Relaxed point defects in ZrW2O8 (P213)

Each is one defect in a periodic cell, named by the atoms that it adds and removes. Nearby atoms may have rearranged, and its site needn't be the most stable one. Unless it was free, the lattice is the bulk crystal's, which may come from another functional.

One O vacancy (O63W16Zr8, charge +2), loosely relaxed in r2SCAN:
87
Lattice="9.2094 9.2094 0 9.2094 0 -9.2094 0 9.2094 -9.2094" pbc="T T T"
O 16.639 16.757 -18.075
O 14.097 15.598 -16.719
O 12.113 13.452 -16.577
Zr 11.464 11.464 -16.165
Zr 16.049 16.135 -16.221
O 10.807 9.607 -15.582
O 13.453 11.052 -15.521
O 15.485 18.045 -15.536
O 8.701 7.301 -15.446
W 9.984 8.297 -14.618
O 15.428 15.369 -14.262
O 11.051 12.111 -14.176
O 8.992 9.227 -13.565
O 6.43 10.936 -13.507
O 15.596 10.914 -13.531
O 10.979 7.402 -13.388
W 15.042 15.049 -12.586
W 10.602 12.378 -12.462
O 13.368 15.436 -12.26
O 8.87 12.004 -12.202
O 15.369 13.376 -12.194
O 18.042 12.096 -12.143
O 10.934 4.911 -11.986
O 10.916 14.094 -12.027
Zr 16.13 11.412 -11.578
Zr 6.921 11.575 -11.553
O 6.902 6.914 -11.524
Zr 11.569 6.866 -11.495
Zr 11.407 16.05 -11.495
O 11.578 11.359 -11.445
O 2.97 8.705 -11.122
O 12.123 8.769 -10.995
O 16.753 9.558 -10.991
O 5.027 10.983 -11.02
O 14.219 11.031 -10.996
O 7.672 9.654 -10.85
O 9.55 16.639 -10.878
O 9.647 7.567 -10.748
W 7.975 7.981 -10.444
W 3.798 9.986 -10.124
W 12.995 10.057 -10.056
O 7.3 2.971 -9.714
O 7.42 12.126 -9.65
O 12.087 15.493 -9.581
O 11.998 6.223 -9.545
O 9.224 4.855 -9.423
O 9.342 14.036 -9.322
O 4.852 8.994 -9.196
O 14.036 9.1 -9.078
O 7.56 7.669 -8.774
O 2.833 10.807 -8.814
O 12.027 10.936 -8.796
W 8.295 3.8 -8.432
W 8.363 12.997 -8.364
W 3.198 6.006 -7.83
W 12.379 5.958 -7.815
O 9.607 2.837 -7.611
O 4.908 6.433 -7.483
O 9.623 12.028 -7.485
O 7.399 5.029 -7.435
O 12.13 13.497 -7.419
O 7.423 14.224 -7.395
O 7.004 2.34 -7.064
O 6.977 11.584 -7.054
O 2.141 7.003 -6.865
Zr 11.529 11.53 -6.889
Zr 6.864 6.924 -6.849
O 11.366 6.976 -6.833
O 6.223 8.875 -6.419
O 10.935 9.623 -6.391
O 8.77 7.422 -6.301
O 13.496 11.004 -6.29
W 6.003 1.379 -6.008
W 5.958 10.605 -6.04
W 10.053 8.363 -5.425
O 6.467 6.357 -4.963
O 11 12.132 -4.923
O 4.474 4.477 -4.735
O 9.094 9.342 -4.388
O 11.018 7.42 -4.196
W 5.462 5.466 -3.746
W 1.377 3.202 -3.206
O 4.244 6.469 -2.856
O 6.353 4.25 -2.741
O 6.83 6.841 -2.373
O 2.337 2.143 -2.207
W 7.831 7.837 -1.378

One O vacancy (O63W16Zr8, charge +1, atomic moments summing to 0.9 μB), loosely relaxed in r2SCAN:
87
Lattice="9.2094 9.2094 0 9.2094 0 -9.2094 0 9.2094 -9.2094" pbc="T T T"
O 16.656 16.756 -18.079
O 14.101 15.607 -16.745
O 12.129 13.457 -16.571
Zr 11.48 11.471 -16.153
Zr 16.054 16.14 -16.205
O 10.846 9.606 -15.597
O 15.485 18.064 -15.56
O 8.719 7.317 -15.465
O 13.464 11.054 -15.504
W 10.002 8.307 -14.633
O 15.43 15.457 -14.282
O 11.057 12.118 -14.171
O 9.021 9.264 -13.596
O 6.412 10.937 -13.511
O 15.608 10.897 -13.525
O 11 7.414 -13.409
W 15.071 15.04 -12.591
W 10.591 12.376 -12.457
O 8.857 12.005 -12.209
O 13.352 15.455 -12.223
O 18.043 12.091 -12.148
O 15.366 13.351 -12.106
O 10.928 4.909 -12.002
O 10.882 14.089 -12.021
Zr 16.125 11.437 -11.567
Zr 6.914 11.553 -11.551
O 6.907 6.911 -11.521
Zr 11.515 6.877 -11.488
Zr 11.47 16.038 -11.521
O 11.568 11.36 -11.435
O 2.948 8.729 -11.102
O 12.134 8.769 -11
O 16.76 9.56 -10.99
O 5.008 11.002 -11.017
O 14.214 11.016 -10.992
O 7.645 9.658 -10.915
O 9.57 16.639 -10.894
O 9.639 7.541 -10.8
W 7.94 7.972 -10.454
W 3.791 9.999 -10.116
W 12.992 10.051 -10.05
O 7.33 2.938 -9.685
O 11.999 6.214 -9.551
O 7.414 12.136 -9.648
O 12.074 15.486 -9.573
O 9.255 4.831 -9.392
O 9.352 14.034 -9.314
O 4.844 9.016 -9.176
O 14.025 9.102 -9.056
O 7.552 7.597 -8.768
O 2.829 10.834 -8.808
O 12.01 10.937 -8.801
W 8.31 3.786 -8.408
W 8.36 13 -8.365
W 3.196 5.998 -7.83
W 12.384 5.962 -7.823
O 9.615 2.823 -7.574
O 4.907 6.421 -7.488
O 9.614 12.022 -7.481
O 7.41 5.006 -7.407
O 12.119 13.49 -7.42
O 7.419 14.22 -7.396
O 7.008 2.35 -7.055
O 6.984 11.575 -7.048
Zr 6.867 6.915 -6.871
O 2.147 7.003 -6.866
Zr 11.519 11.525 -6.896
O 11.369 6.981 -6.844
O 6.223 8.866 -6.414
O 10.934 9.618 -6.407
O 8.767 7.414 -6.287
O 13.487 11.011 -6.303
W 5.994 1.388 -6.012
W 5.968 10.595 -6.032
W 10.051 8.365 -5.428
O 6.443 6.36 -4.97
O 10.998 12.122 -4.929
O 4.46 4.477 -4.735
O 9.1 9.357 -4.395
O 11.022 7.426 -4.211
W 5.447 5.47 -3.742
W 1.374 3.201 -3.212
O 4.219 6.46 -2.854
O 6.341 4.244 -2.75
O 6.84 6.843 -2.375
O 2.334 2.152 -2.203
W 7.853 7.837 -1.383

One Zr vacancy (O64W16Zr7, charge -4), loosely relaxed in r2SCAN:
87
Lattice="9.2094 9.2094 0 9.2094 0 -9.2094 0 9.2094 -9.2094" pbc="T T T"
O 16.614 16.716 -18.106
O 12.191 13.639 -16.715
O 14.176 15.703 -16.723
Zr 16.098 16.164 -16.122
O 8.772 7.39 -15.621
O 15.496 18.136 -15.633
O 10.88 9.483 -15.547
O 13.642 10.923 -15.441
W 10.002 8.351 -14.609
O 15.627 15.63 -14.179
O 10.926 12.188 -13.99
O 13.705 13.704 -13.914
O 8.955 9.287 -13.575
O 6.387 10.941 -13.508
O 11.052 7.435 -13.375
O 15.702 10.909 -13.449
W 14.693 14.695 -12.931
W 10.595 12.429 -12.336
O 18.138 11.998 -12.136
O 10.941 4.915 -12.036
O 8.85 12.012 -12.029
O 15.634 13.453 -11.994
O 13.449 15.632 -11.994
O 10.908 14.179 -11.929
O 6.85 6.855 -11.568
Zr 11.496 6.886 -11.509
Zr 6.914 11.499 -11.538
Zr 16.167 11.51 -11.528
Zr 11.505 16.101 -11.463
O 11.642 11.393 -11.343
O 12.157 8.806 -11.14
O 2.795 8.776 -11.025
O 16.716 9.525 -11.013
O 5.047 11.055 -10.992
O 14.231 11.093 -10.988
O 9.578 7.503 -10.878
O 7.546 9.583 -10.918
O 9.521 16.616 -10.914
W 7.857 7.86 -10.562
W 12.984 10.073 -10.153
W 3.816 10.004 -10.073
O 7.405 2.796 -9.646
O 12.009 6.401 -9.572
O 7.287 12.155 -9.617
O 9.293 4.849 -9.457
O 11.991 15.499 -9.49
O 9.217 14.032 -9.343
O 14.032 9.074 -9.208
O 4.856 8.954 -9.146
O 2.889 10.883 -8.932
O 7.505 7.546 -8.84
O 12.016 10.817 -8.791
W 8.356 3.814 -8.413
W 8.27 12.983 -8.348
W 3.214 5.916 -7.795
W 12.428 6.086 -7.829
O 9.631 12.018 -7.599
O 9.486 2.884 -7.524
O 4.912 6.387 -7.482
O 12.223 13.362 -7.51
O 7.428 5.046 -7.37
O 7.426 14.228 -7.333
O 6.777 2.477 -7.057
O 7.08 11.639 -7.027
Zr 6.883 6.913 -6.925
Zr 11.474 11.472 -6.947
O 11.391 7.072 -6.776
O 2.156 6.773 -6.726
O 6.395 8.848 -6.407
O 10.819 9.628 -6.406
O 8.802 7.281 -6.262
O 13.364 10.911 -6.201
W 5.917 1.414 -5.996
W 6.088 10.593 -5.989
W 10.071 8.268 -5.438
O 10.915 12.219 -5.056
O 6.37 6.381 -4.997
O 4.441 4.441 -4.763
O 9.075 9.217 -4.392
O 11.088 7.431 -4.19
W 5.44 5.441 -3.769
W 1.417 3.216 -3.294
O 6.385 4.218 -2.836
O 4.215 6.374 -2.827
O 2.48 2.157 -2.432
O 6.801 6.808 -2.407
W 7.809 7.812 -1.4

One Zr vacancy (O64W16Zr7, charge -3, atomic moments summing to 0.8 μB), loosely relaxed in r2SCAN:
87
Lattice="9.2094 9.2094 0 9.2094 0 -9.2094 0 9.2094 -9.2094" pbc="T T T"
O 16.63 16.722 -18.096
O 12.128 13.648 -16.689
O 14.172 15.67 -16.733
Zr 16.077 16.147 -16.131
O 8.772 7.389 -15.592
O 10.925 9.475 -15.618
O 15.496 18.123 -15.626
O 13.648 10.948 -15.503
W 10.041 8.334 -14.651
O 15.614 15.628 -14.188
O 10.95 12.124 -13.982
O 13.695 13.695 -13.926
O 9.037 9.34 -13.639
O 6.399 10.92 -13.502
O 15.667 10.899 -13.456
O 11.043 7.426 -13.396
W 14.683 14.684 -12.943
W 10.597 12.411 -12.339
O 18.125 12.005 -12.135
O 10.92 4.921 -12.024
O 8.849 11.986 -12.049
O 15.631 13.445 -12.01
O 10.899 14.172 -11.962
O 13.441 15.618 -11.997
O 6.841 6.847 -11.575
Zr 11.504 6.892 -11.501
Zr 6.921 11.506 -11.531
Zr 16.148 11.5 -11.55
Zr 11.497 16.08 -11.481
O 11.632 11.397 -11.317
O 12.137 8.81 -11.127
O 2.825 8.772 -11.027
O 16.72 9.534 -11
O 5.027 11.047 -10.999
O 14.228 11.087 -10.972
O 9.565 7.478 -10.894
O 7.532 9.568 -10.946
O 9.531 16.629 -10.91
W 7.848 7.85 -10.571
W 3.78 10.036 -10.087
W 12.977 10.073 -10.136
O 7.396 2.825 -9.649
O 11.983 6.384 -9.572
O 7.3 12.135 -9.613
O 12 15.496 -9.503
O 9.335 4.798 -9.391
O 9.226 14.019 -9.355
O 14.019 9.063 -9.198
O 4.801 9.027 -9.092
O 7.479 7.534 -8.852
O 2.827 10.913 -8.924
O 12.03 10.835 -8.772
W 8.337 3.778 -8.384
W 8.286 12.977 -8.348
W 3.215 5.944 -7.802
W 12.411 6.084 -7.826
O 9.649 12.032 -7.581
O 9.483 2.817 -7.498
O 4.919 6.397 -7.503
O 12.2 13.405 -7.475
O 7.419 5.026 -7.377
O 7.444 14.228 -7.338
O 6.855 2.45 -7.046
O 7.104 11.633 -7.022
Zr 6.89 6.92 -6.916
Zr 11.491 11.489 -6.928
O 2.166 6.853 -6.756
O 11.398 7.101 -6.783
O 6.375 8.848 -6.434
O 10.835 9.646 -6.391
O 8.807 7.293 -6.282
O 13.406 10.943 -6.221
W 5.946 1.407 -5.995
W 6.083 10.596 -6.008
W 10.071 8.285 -5.443
O 6.374 6.387 -4.997
O 10.948 12.195 -5.01
O 4.451 4.45 -4.756
O 9.062 9.225 -4.403
O 11.083 7.448 -4.19
W 5.447 5.449 -3.762
W 1.409 3.215 -3.262
O 6.39 4.217 -2.833
O 4.213 6.378 -2.823
O 6.808 6.814 -2.399
O 2.448 2.167 -2.344
W 7.816 7.819 -1.393

One interstitial O atom (O65W16Zr8, charge -2), loosely relaxed in r2SCAN:
89
Lattice="9.2094 9.2094 0 9.2094 0 -9.2094 0 9.2094 -9.2094" pbc="T T T"
O 16.858 16.558 -17.91
O 12.211 13.666 -16.736
O 14.271 15.486 -16.694
Zr 11.587 11.793 -16.173
Zr 16.175 16.028 -16.034
O 11.005 9.764 -15.676
O 13.543 11.141 -15.649
O 15.46 18.032 -15.623
O 8.79 7.563 -15.338
W 10.135 8.563 -14.622
O 10.884 12.262 -14.267
O 15.541 15.473 -14.126
O 13.504 13.646 -13.904
O 9.235 9.629 -13.613
O 15.462 10.915 -13.475
O 11.118 7.668 -13.379
O 6.493 10.757 -13.4
W 14.481 14.637 -12.892
W 10.482 12.537 -12.523
O 10.799 4.945 -12.225
O 17.965 12.066 -12.234
O 8.78 12.082 -12.12
O 10.714 14.272 -12.1
O 13.22 15.643 -12.056
O 15.309 13.378 -11.874
O 6.674 6.828 -11.528
Zr 11.417 6.817 -11.498
Zr 15.959 11.417 -11.462
Zr 6.897 11.503 -11.469
O 11.529 11.602 -11.544
Zr 11.248 16.178 -11.435
O 16.84 9.572 -11.061
O 9.454 7.434 -10.995
O 12.176 8.707 -10.96
O 2.737 8.856 -10.995
O 4.938 11.046 -11.006
O 7.445 9.536 -10.923
O 14.261 10.71 -10.76
O 9.345 16.671 -10.823
W 7.75 7.806 -10.574
W 3.665 10.123 -10.089
O 14.874 8.428 -9.847
W 13.317 9.367 -9.748
O 7.317 2.825 -9.565
O 11.822 6.177 -9.592
O 7.35 12.127 -9.563
O 9.059 4.908 -9.479
O 11.933 15.577 -9.511
O 9.37 13.947 -9.356
O 4.648 9.143 -9.07
O 2.735 11.089 -8.877
O 7.404 7.513 -8.842
O 12.591 10.761 -8.695
W 8.272 3.824 -8.402
O 12.788 8.2 -8.401
W 8.453 12.913 -8.337
W 12.475 6.274 -7.865
W 3.163 6.022 -7.813
O 9.771 11.832 -7.713
O 9.658 2.972 -7.608
O 4.886 6.436 -7.529
O 12.097 13.489 -7.465
O 7.35 4.995 -7.348
O 7.732 14.134 -7.187
Zr 11.698 11.442 -7.033
O 7.077 2.331 -6.91
Zr 6.85 6.929 -6.887
O 7.147 11.538 -6.942
O 2.172 7.01 -6.775
O 11.395 6.878 -6.62
O 11.063 9.556 -6.526
O 8.77 7.416 -6.399
O 6.202 8.878 -6.382
O 4.351 1.821 -6.103
W 5.993 10.62 -6.007
W 6.058 1.323 -5.912
W 10.04 8.418 -5.545
O 10.921 12.06 -5.081
O 6.409 6.399 -4.967
O 4.433 4.55 -4.805
O 9.01 9.555 -4.764
O 10.856 7.656 -4.119
W 5.422 5.474 -3.741
W 1.265 3.201 -3.376
O 6.255 4.148 -2.824
O 4.154 6.376 -2.823
O 2.275 2.237 -2.327
O 6.799 6.722 -2.346
W 7.574 7.848 -1.253

One interstitial O atom (O65W16Zr8, charge -1, atomic moments summing to 0.8 μB), loosely relaxed in r2SCAN:
89
Lattice="9.2094 9.2094 0 9.2094 0 -9.2094 0 9.2094 -9.2094" pbc="T T T"
O 16.788 16.57 -17.925
O 12.181 13.656 -16.702
O 14.312 15.414 -16.698
Zr 11.571 11.733 -16.147
Zr 16.187 16.026 -16.012
O 11.012 9.745 -15.672
O 13.539 11.123 -15.626
O 15.478 18.019 -15.6
O 8.814 7.537 -15.374
W 10.139 8.536 -14.628
O 10.894 12.243 -14.246
O 15.562 15.476 -14.114
O 13.525 13.66 -13.897
O 9.221 9.588 -13.624
O 15.485 10.92 -13.47
O 11.116 7.639 -13.383
O 6.456 10.786 -13.418
W 14.503 14.643 -12.883
W 10.478 12.528 -12.508
O 10.784 4.95 -12.183
O 17.961 12.053 -12.207
O 8.77 12.083 -12.128
O 10.734 14.261 -12.086
O 13.241 15.656 -12.055
O 15.323 13.372 -11.867
O 6.684 6.814 -11.518
Zr 11.407 6.828 -11.506
Zr 16.005 11.446 -11.484
Zr 6.885 11.503 -11.476
O 11.509 11.581 -11.521
Zr 11.295 16.163 -11.45
O 9.457 7.423 -10.969
O 12.065 8.77 -10.957
O 2.726 8.853 -10.984
O 16.778 9.555 -11.039
O 4.931 11.027 -11.001
O 7.444 9.533 -10.94
O 14.205 10.765 -10.827
O 9.348 16.657 -10.846
W 7.749 7.808 -10.567
W 3.673 10.105 -10.071
O 14.802 8.537 -9.846
W 13.218 9.536 -9.842
O 7.316 2.814 -9.575
O 11.915 6.211 -9.598
O 7.334 12.126 -9.568
O 9.095 4.869 -9.466
O 11.941 15.57 -9.518
O 9.355 13.946 -9.373
O 4.655 9.118 -9.06
O 2.752 11.082 -8.858
O 7.405 7.521 -8.834
O 12.413 10.771 -8.744
W 8.281 3.801 -8.394
O 13.051 8.25 -8.435
W 8.435 12.922 -8.348
W 12.532 6.193 -7.876
W 3.18 6.022 -7.819
O 9.747 11.855 -7.687
O 9.657 2.941 -7.591
O 4.905 6.423 -7.537
O 12.103 13.491 -7.463
O 7.372 4.987 -7.351
O 7.728 14.143 -7.196
Zr 11.647 11.48 -6.976
O 7.084 2.313 -6.93
Zr 6.861 6.921 -6.884
O 7.13 11.546 -6.944
O 2.196 7.016 -6.781
O 11.486 6.992 -6.724
O 11.035 9.588 -6.51
O 8.799 7.389 -6.387
O 6.231 8.875 -6.375
O 13.557 11.018 -6.189
W 5.997 10.615 -6.002
W 6.053 1.32 -5.932
W 10.037 8.42 -5.532
O 6.4 6.386 -4.964
O 10.917 12.08 -5.048
O 4.401 4.544 -4.798
O 9.005 9.527 -4.718
O 10.884 7.624 -4.143
W 5.398 5.471 -3.746
W 1.262 3.21 -3.341
O 6.232 4.152 -2.82
O 4.137 6.404 -2.836
O 2.271 2.245 -2.303
O 6.76 6.723 -2.314
W 7.614 7.824 -1.261

One interstitial O atom (O65W16Zr8, charge -3, atomic moments summing to 0.9 μB), loosely relaxed in r2SCAN:
89
Lattice="9.2094 9.2094 0 9.2094 0 -9.2094 0 9.2094 -9.2094" pbc="T T T"
O 16.845 16.584 -17.918
O 12.2 13.654 -16.726
O 14.297 15.483 -16.688
Zr 11.608 11.836 -16.173
Zr 16.153 16.028 -16.042
O 10.994 9.765 -15.65
O 13.551 11.125 -15.644
O 15.458 18.038 -15.623
O 8.785 7.582 -15.339
W 10.124 8.57 -14.597
O 10.876 12.28 -14.259
O 15.535 15.474 -14.115
O 13.5 13.636 -13.881
O 9.223 9.627 -13.571
O 15.464 10.923 -13.47
O 11.109 7.647 -13.373
O 6.482 10.778 -13.402
W 14.48 14.64 -12.883
W 10.48 12.543 -12.519
O 10.789 4.947 -12.244
O 17.968 12.063 -12.24
O 8.775 12.092 -12.12
O 10.715 14.279 -12.095
O 13.222 15.653 -12.048
O 15.32 13.387 -11.865
O 6.683 6.833 -11.526
Zr 11.43 6.805 -11.47
Zr 15.961 11.421 -11.457
Zr 6.898 11.5 -11.47
O 11.528 11.606 -11.542
Zr 11.239 16.183 -11.431
O 16.847 9.574 -11.069
O 9.462 7.435 -10.969
O 12.162 8.729 -10.994
O 2.728 8.861 -10.982
O 4.939 11.04 -11.012
O 7.459 9.539 -10.916
O 14.261 10.725 -10.766
O 9.344 16.672 -10.83
W 7.758 7.807 -10.566
W 3.67 10.122 -10.084
O 14.856 8.411 -9.919
W 13.309 9.367 -9.768
O 7.333 2.817 -9.571
O 11.854 6.135 -9.619
O 7.337 12.137 -9.565
O 9.044 4.918 -9.463
O 11.93 15.574 -9.509
O 9.379 13.937 -9.375
O 4.661 9.137 -9.074
O 2.744 11.079 -8.872
O 7.397 7.52 -8.836
O 12.584 10.765 -8.707
W 8.269 3.82 -8.388
O 12.777 8.201 -8.425
W 8.457 12.915 -8.346
W 12.475 6.306 -7.854
W 3.159 6.017 -7.811
O 9.768 11.824 -7.718
O 9.653 2.964 -7.608
O 4.881 6.435 -7.527
O 12.094 13.483 -7.468
O 7.342 4.991 -7.331
O 7.751 14.136 -7.198
Zr 11.696 11.428 -7.045
O 7.062 2.339 -6.926
Zr 6.848 6.927 -6.886
O 7.156 11.536 -6.945
O 2.167 7.001 -6.774
O 11.397 6.881 -6.589
O 11.049 9.548 -6.544
O 8.775 7.389 -6.394
O 6.221 8.874 -6.375
O 4.335 1.804 -6.103
W 6.003 10.62 -6.004
W 6.053 1.329 -5.916
W 10.044 8.401 -5.554
O 10.923 12.053 -5.085
O 6.413 6.402 -4.966
O 4.448 4.54 -4.807
O 9.005 9.539 -4.782
O 10.86 7.67 -4.108
W 5.431 5.471 -3.741
W 1.267 3.202 -3.381
O 6.256 4.146 -2.817
O 4.163 6.38 -2.837
O 6.814 6.696 -2.355
O 2.282 2.244 -2.326
W 7.562 7.848 -1.263

One interstitial Zr atom (O64W16Zr9, charge +4), loosely relaxed in r2SCAN:
89
Lattice="9.2094 9.2094 0 9.2094 0 -9.2094 0 9.2094 -9.2094" pbc="T T T"
O 16.733 16.747 -18.049
O 14.128 15.563 -16.725
O 12.101 13.436 -16.604
Zr 16.089 16.111 -16.154
Zr 11.374 11.52 -16.087
O 15.473 18.048 -15.66
O 8.796 7.265 -15.484
O 10.65 9.704 -15.47
O 13.267 10.781 -15.307
W 9.978 8.274 -14.548
O 10.941 12.246 -14.196
O 15.653 15.467 -14.249
O 13.783 13.427 -14.116
O 6.436 10.88 -13.601
O 15.594 10.806 -13.48
O 11.105 7.42 -13.391
O 8.92 9.035 -13.416
W 14.671 14.485 -13.09
W 10.644 12.449 -12.447
O 18.118 12.061 -12.155
O 13.412 15.433 -12.183
O 8.96 11.898 -12.09
O 15.619 13.316 -12.092
O 10.936 4.908 -12.001
O 10.865 14.173 -12.017
Zr 6.997 11.494 -11.777
O 6.846 6.685 -11.548
Zr 11.603 6.892 -11.471
Zr 16.162 11.437 -11.496
O 11.73 11.452 -11.54
Zr 11.574 16.055 -11.53
O 5.024 11.163 -11.12
O 12.102 8.799 -10.969
O 16.839 9.535 -10.979
O 9.589 7.391 -10.945
O 3.166 8.776 -10.919
O 14.271 10.965 -10.95
O 7.413 9.463 -10.782
O 9.694 16.684 -10.843
W 7.89 7.685 -10.629
W 3.651 10.343 -10.277
W 12.966 10.097 -10.03
O 9.19 13.893 -9.652
O 7.333 2.921 -9.641
O 7.403 11.683 -9.577
O 11.948 6.272 -9.485
O 12.073 15.547 -9.534
O 9.051 5.012 -9.352
O 5.011 9.622 -9.077
O 13.901 9.177 -8.927
O 11.941 11.08 -8.876
O 7.446 7.774 -8.816
O 2.788 10.917 -8.813
Zr 6.817 9.859 -8.667
W 8.326 12.969 -8.507
W 8.251 3.829 -8.39
W 12.396 5.963 -7.774
W 3.241 6.093 -7.8
O 9.6 2.876 -7.657
O 4.968 6.548 -7.506
O 9.546 12.106 -7.522
O 7.409 14.163 -7.548
O 12.12 13.591 -7.352
O 7.338 4.945 -7.256
O 6.66 11.491 -7.171
O 6.993 2.326 -7.113
Zr 11.549 11.603 -6.956
Zr 6.911 6.806 -6.757
O 2.231 7.139 -6.848
O 11.415 6.978 -6.746
O 6.305 8.968 -6.644
O 10.895 9.695 -6.484
O 13.461 11.021 -6.367
O 8.787 7.466 -6.32
W 5.965 1.352 -6.113
W 5.791 10.563 -5.903
W 10.1 8.423 -5.454
O 10.987 12.19 -4.967
O 6.387 6.5 -4.882
O 4.631 4.441 -4.562
O 9.104 9.423 -4.478
O 11.108 7.635 -4.147
W 5.585 5.478 -3.588
W 1.401 3.228 -3.251
O 6.572 4.21 -2.684
O 4.318 6.355 -2.66
O 6.973 6.79 -2.339
O 2.406 2.137 -2.23
W 7.961 7.825 -1.342

O in place of one Zr atom (O65W16Zr7, charge -2), loosely relaxed in r2SCAN:
88
Lattice="9.2094 9.2094 0 9.2094 0 -9.2094 0 9.2094 -9.2094" pbc="T T T"
O 16.693 16.727 -18.04
O 14.206 15.639 -16.787
O 10.731 9.527 -16.286
O 10.497 10.95 -16.263
Zr 16.045 16.118 -16.122
O 15.485 18.123 -15.613
O 8.822 7.29 -15.461
W 10.101 8.387 -14.847
O 15.581 15.638 -14.186
O 9.19 9.568 -14.016
O 10.987 12.19 -13.875
O 13.66 13.713 -13.896
O 11.017 7.634 -13.471
O 15.708 10.838 -13.455
O 6.437 10.948 -13.538
W 14.658 14.701 -12.927
W 10.592 12.502 -12.244
O 10.91 5.023 -11.991
O 8.843 12.044 -12.008
O 18.148 12.012 -12.046
O 15.613 13.439 -12.011
O 13.432 15.675 -12.002
O 10.857 14.272 -11.912
O 6.823 6.867 -11.582
Zr 11.554 6.984 -11.551
Zr 16.158 11.498 -11.6
Zr 6.922 11.491 -11.521
Zr 11.5 16.186 -11.483
O 11.627 11.519 -11.188
O 12.041 8.91 -11.059
O 5.126 10.755 -11.078
O 7.684 9.564 -11.006
O 14.25 11.074 -10.959
O 9.489 16.631 -10.952
O 9.559 7.36 -10.948
O 2.65 8.846 -10.869
O 16.711 9.554 -10.929
W 7.875 7.838 -10.593
W 12.972 10.137 -10.083
W 3.832 9.991 -10.004
O 7.356 2.901 -9.631
O 11.981 6.416 -9.633
O 7.199 12.081 -9.584
O 12.093 15.518 -9.516
O 9.021 14.064 -9.435
O 13.973 9.051 -9.182
O 9.815 3.843 -9.029
O 4.71 8.905 -8.956
O 3.102 11.17 -8.993
O 7.537 7.507 -8.865
O 12.156 10.972 -8.677
W 8.21 12.976 -8.37
W 8.377 3.38 -8.237
W 12.401 6.271 -7.856
W 3.336 6.08 -7.813
O 9.653 12.098 -7.69
O 7.776 4.927 -7.498
O 5.099 6.267 -7.543
O 12.114 13.608 -7.381
O 11.88 4.752 -7.288
O 7.419 14.196 -7.274
O 9.03 1.949 -7.121
O 6.646 2.498 -7.091
O 7.101 11.542 -7.016
Zr 7.07 6.815 -6.929
O 11.565 7.516 -6.919
Zr 11.461 11.631 -6.887
O 2.392 7.184 -6.817
O 6.53 8.706 -6.387
O 8.983 7.235 -6.346
O 10.68 9.859 -6.305
O 4.476 10.693 -6.256
O 13.311 10.897 -6.083
W 5.863 1.394 -5.977
W 6.146 10.45 -6
W 10.087 8.363 -5.442
O 6.58 6.194 -5.023
O 10.846 12.396 -5.029
O 4.487 4.468 -4.799
O 8.943 9.114 -4.391
O 11.18 7.581 -4.222
W 5.48 5.448 -3.787
W 1.407 3.313 -3.253
O 4.212 6.508 -3.017
O 6.258 4.196 -2.747
O 2.546 2.264 -2.492
O 6.754 6.835 -2.362
W 7.797 7.822 -1.366

O in place of one Zr atom (O65W16Zr7, charge -1, atomic moments summing to 0.9 μB), loosely relaxed in r2SCAN:
88
Lattice="9.2094 9.2094 0 9.2094 0 -9.2094 0 9.2094 -9.2094" pbc="T T T"
O 16.702 16.695 -18.035
O 14.214 15.6 -16.76
O 9.338 11.116 -16.468
O 10.725 10.966 -16.353
O 11.012 9.624 -16.18
Zr 16.046 16.107 -16.109
O 15.509 18.124 -15.575
O 8.836 7.368 -15.492
W 10.132 8.396 -14.839
O 15.599 15.617 -14.179
O 9.223 9.648 -14.102
O 10.804 12.121 -13.929
O 13.785 13.59 -13.934
O 10.908 7.626 -13.416
O 6.302 10.845 -13.381
O 15.673 10.829 -13.412
W 14.71 14.621 -12.937
W 10.495 12.416 -12.27
O 10.921 4.994 -11.995
O 18.218 11.943 -12.025
O 15.705 13.404 -12.007
O 10.785 14.188 -11.961
O 13.407 15.501 -12.021
O 8.758 11.98 -11.935
O 6.81 6.829 -11.593
Zr 16.205 11.465 -11.574
Zr 11.484 16.066 -11.565
Zr 11.54 6.961 -11.505
Zr 6.822 11.482 -11.389
O 11.613 11.449 -11.287
O 2.801 8.795 -11.188
O 12.073 8.875 -11.066
O 7.59 9.533 -11.006
O 9.55 7.357 -10.881
O 16.729 9.523 -10.901
O 14.284 11.088 -10.932
O 9.532 16.64 -10.933
O 5.045 10.836 -10.669
W 7.842 7.813 -10.596
W 12.983 10.137 -10.099
W 3.521 10.014 -10.041
O 7.412 2.895 -9.56
O 12.02 6.348 -9.627
O 7.227 12.11 -9.5
O 12.02 15.595 -9.529
O 9.071 14.08 -9.412
O 2.313 11.051 -9.293
O 13.963 9.063 -9.166
O 9.793 4.047 -9.02
O 7.416 7.522 -8.885
O 4.063 8.98 -8.749
O 12.145 11.006 -8.731
W 8.288 12.995 -8.326
W 8.42 3.449 -8.205
W 3.297 6.168 -7.832
W 12.414 6.228 -7.845
O 9.737 12.09 -7.706
O 5.056 6.355 -7.576
O 7.737 4.957 -7.488
O 12.124 13.688 -7.413
O 11.897 4.712 -7.251
O 7.504 14.213 -7.22
O 7.004 2.465 -6.862
Zr 7.031 6.869 -6.912
O 11.554 7.484 -6.944
O 7.268 11.546 -6.925
Zr 11.542 11.663 -6.907
O 2.354 7.237 -6.771
O 8.95 7.37 -6.451
O 6.434 8.75 -6.408
O 4.567 10.914 -6.377
O 10.861 9.877 -6.252
O 13.482 11.033 -6.227
W 6.183 10.515 -5.986
W 5.972 1.398 -5.904
W 10.124 8.383 -5.489
O 10.822 12.46 -5.083
O 6.573 6.189 -5.024
O 4.479 4.469 -4.805
O 9.007 9.157 -4.428
O 11.106 7.441 -4.288
W 5.464 5.442 -3.783
W 1.442 3.297 -3.301
O 4.194 6.516 -3.043
O 6.188 4.167 -2.719
O 2.666 2.254 -2.647
O 6.787 6.802 -2.361
W 7.824 7.79 -1.356
